Relaxed structures: P42/mnm ZnF2(100) on P-4m2 CdZnTe2(112) [zincblende (110)]

4 cells of ZnF2(100) on 1 of CdZnTe2(112), with [001] along [1-10]; the film is strained by +0.0% and −4.5% in the plane and +3.4% along its normal. The learned potential PET-MAD placed the film on the substrate, for up to three pairs of terminations. DFT then relaxed up to 6 Å on each side of the interface, with the rest of the substrate held and the rest of the film rigid, and the same atoms of each slab alone.

The interface (10 Cd, 64 F, 20 Te and 42 Zn atoms), relaxed in r2SCAN+rVV10:
136
Lattice="6.2657 0 0 0 8.9427 0 0 0 56" pbc="T T F"
Te 1.535 8.486 7.495
Te 1.324 4.248 7.658
Cd 2.679 1.925 8.309
Zn 2.688 6.335 8.347
Zn 0.023 4.149 9.939
Te 4.729 6.304 9.939
Cd 0.087 8.62 9.901
Te 4.747 1.997 10.137
Te 1.564 4.096 12.123
Zn 3.133 1.951 12.238
Cd 3.133 6.423 12.238
Te 1.566 8.753 12.33
Te 4.699 1.897 14.38
Cd 0 4.228 14.473
Zn 0 8.699 14.473
Te 4.699 6.558 14.566
Te 1.566 8.645 16.616
Cd 3.133 2.033 16.708
Zn 3.133 6.504 16.708
Te 1.566 4.362 16.801
Zn 0 4.309 18.944
Te 4.699 6.45 18.851
Cd 0 8.78 18.944
Te 4.699 2.167 19.036
Te 1.566 4.255 21.086
Zn 3.133 2.114 21.179
Cd 3.133 6.585 21.179
Te 1.566 8.915 21.271
Te 4.67 2.062 23.346
Cd 6.263 4.37 23.409
Zn 6.234 8.867 23.383
Te 4.7 6.701 23.511
Te 1.596 8.772 25.474
Zn 3.107 6.612 25.645
Cd 3.118 2.153 25.72
Te 1.564 4.492 25.738
Cd 5.998 8.939 27.472
Zn 5.982 4.579 27.57
Te 4.48 6.677 27.88
Te 4.686 2.371 28.007
F 0.143 4.705 29.608
F 3.006 0.172 29.74
F 0.086 0.084 29.77
F 3.019 4.579 29.826
Zn 4.644 1.049 30.456
Zn 4.641 5.52 30.453
Zn 1.56 1.01 30.695
Zn 1.574 5.504 30.701
F 6.261 2.096 31.341
F 3.102 2.086 31.425
F 6.231 6.536 31.351
F 3.106 6.595 31.396
F 4.704 4.3 32.073
F 4.685 8.781 32.09
F 1.523 4.297 32.238
F 1.526 8.759 32.247
Zn 3.128 3.314 32.978
Zn 6.226 3.275 32.986
Zn 3.125 7.783 32.993
Zn 6.217 7.752 32.976
F 1.542 2.32 33.86
F 4.673 2.337 33.856
F 1.535 6.785 33.853
F 4.673 6.803 33.852
F 3.116 0.096 34.523
F 6.227 0.094 34.515
F 3.118 4.573 34.509
F 6.227 4.565 34.518
Zn 1.539 1.048 35.397
Zn 4.672 1.048 35.397
Zn 1.539 5.52 35.397
Zn 4.672 5.52 35.397
F 3.105 1.924 36.352
F 6.238 1.924 36.352
F 3.105 6.396 36.352
F 6.238 6.396 36.352
F 1.54 4.157 36.86
F 4.673 4.157 36.86
F 1.54 8.629 36.86
F 4.673 8.629 36.86
Zn 3.107 3.284 37.817
Zn 6.239 3.284 37.817
Zn 3.107 7.756 37.817
Zn 6.239 7.756 37.817
F 1.54 2.41 38.773
F 4.673 2.41 38.773
F 1.54 6.881 38.773
F 4.673 6.881 38.773
F 3.106 0.176 39.28
F 6.239 0.176 39.28
F 3.106 4.648 39.28
F 6.239 4.648 39.28
Zn 1.539 1.048 40.237
Zn 4.672 1.048 40.237
Zn 1.539 5.52 40.237
Zn 4.672 5.52 40.237
F 3.105 1.924 41.192
F 6.238 1.924 41.192
F 3.105 6.396 41.192
F 6.238 6.396 41.192
F 1.54 4.157 41.7
F 4.673 4.157 41.7
F 1.54 8.629 41.7
F 4.673 8.629 41.7
Zn 3.107 3.284 42.657
Zn 6.239 3.284 42.657
Zn 3.107 7.756 42.657
Zn 6.239 7.756 42.657
F 1.54 2.347 43.555
F 4.673 2.347 43.555
F 1.54 6.818 43.555
F 4.673 6.818 43.555
F 3.104 0.111 44.178
F 6.237 0.111 44.178
F 3.104 4.582 44.178
F 6.237 4.582 44.178
Zn 1.538 1.054 45.075
Zn 4.671 1.054 45.075
Zn 1.538 5.525 45.075
Zn 4.671 5.525 45.075
F 3.104 2.05 45.926
F 6.237 2.05 45.926
F 3.104 6.521 45.926
F 6.237 6.521 45.926
F 1.54 4.33 46.669
F 4.673 4.33 46.669
F 1.54 8.802 46.669
F 4.673 8.802 46.669
Zn 3.108 3.246 47.517
Zn 6.24 3.246 47.517
Zn 3.108 7.717 47.517
Zn 6.24 7.717 47.517
F 1.541 2.629 48.471
F 4.674 2.629 48.471
F 1.541 7.1 48.471
F 4.674 7.1 48.471

The strained slab of P42/mnm ZnF2(100) alone (64 F and 32 Zn atoms), relaxed in r2SCAN+rVV10:
96
Lattice="6.2657 0 0 0 8.9427 0 0 0 32" pbc="T T F"
F 3.094 0.384 6.57
F 6.227 0.384 6.57
F 3.094 4.856 6.571
F 6.227 4.855 6.57
Zn 1.528 1.001 7.523
Zn 4.661 1 7.523
Zn 1.528 5.472 7.523
Zn 4.661 5.472 7.523
F 3.095 2.104 8.352
F 6.228 2.105 8.352
F 3.095 6.576 8.352
F 6.228 6.577 8.353
F 1.528 4.287 9.112
F 4.662 4.287 9.111
F 1.529 8.759 9.112
F 4.662 8.758 9.112
Zn 3.095 3.284 9.953
Zn 6.228 3.284 9.954
Zn 3.095 7.756 9.953
Zn 6.228 7.756 9.954
F 1.529 2.335 10.841
F 4.662 2.335 10.841
F 1.529 6.807 10.842
F 4.662 6.807 10.842
F 3.096 0.103 11.476
F 6.228 0.103 11.477
F 3.096 4.573 11.477
F 6.228 4.573 11.477
Zn 1.529 1.045 12.369
Zn 4.662 1.045 12.369
Zn 1.529 5.516 12.369
Zn 4.662 5.516 12.369
F 3.095 1.921 13.325
F 6.228 1.921 13.325
F 3.095 6.392 13.325
F 6.228 6.392 13.325
F 1.53 4.154 13.832
F 4.663 4.154 13.832
F 1.53 8.625 13.832
F 4.663 8.625 13.832
Zn 3.096 3.281 14.789
Zn 6.229 3.281 14.789
Zn 3.096 7.752 14.789
Zn 6.229 7.752 14.789
F 1.53 2.406 15.745
F 4.663 2.406 15.745
F 1.53 6.877 15.745
F 4.663 6.877 15.745
F 3.096 0.173 16.252
F 6.229 0.173 16.252
F 3.096 4.644 16.252
F 6.229 4.644 16.252
Zn 1.529 1.045 17.209
Zn 4.662 1.045 17.209
Zn 1.529 5.516 17.209
Zn 4.662 5.516 17.209
F 3.095 1.921 18.164
F 6.228 1.921 18.164
F 3.095 6.392 18.164
F 6.228 6.392 18.164
F 1.53 4.154 18.672
F 4.663 4.154 18.672
F 1.53 8.625 18.672
F 4.663 8.625 18.672
Zn 3.096 3.281 19.629
Zn 6.229 3.281 19.629
Zn 3.096 7.752 19.629
Zn 6.229 7.752 19.629
F 1.53 2.343 20.527
F 4.663 2.343 20.527
F 1.53 6.814 20.527
F 4.663 6.814 20.527
F 3.094 0.108 21.15
F 6.227 0.108 21.15
F 3.094 4.579 21.15
F 6.227 4.579 21.15
Zn 1.528 1.05 22.047
Zn 4.661 1.05 22.047
Zn 1.528 5.522 22.047
Zn 4.661 5.522 22.047
F 3.094 2.046 22.898
F 6.226 2.046 22.898
F 3.094 6.517 22.898
F 6.226 6.517 22.898
F 1.53 4.327 23.641
F 4.663 4.327 23.641
F 1.53 8.798 23.641
F 4.663 8.798 23.641
Zn 3.098 3.242 24.489
Zn 6.231 3.242 24.489
Zn 3.098 7.714 24.489
Zn 6.231 7.714 24.489
F 1.531 2.625 25.444
F 4.664 2.625 25.444
F 1.531 7.096 25.444
F 4.664 7.096 25.444
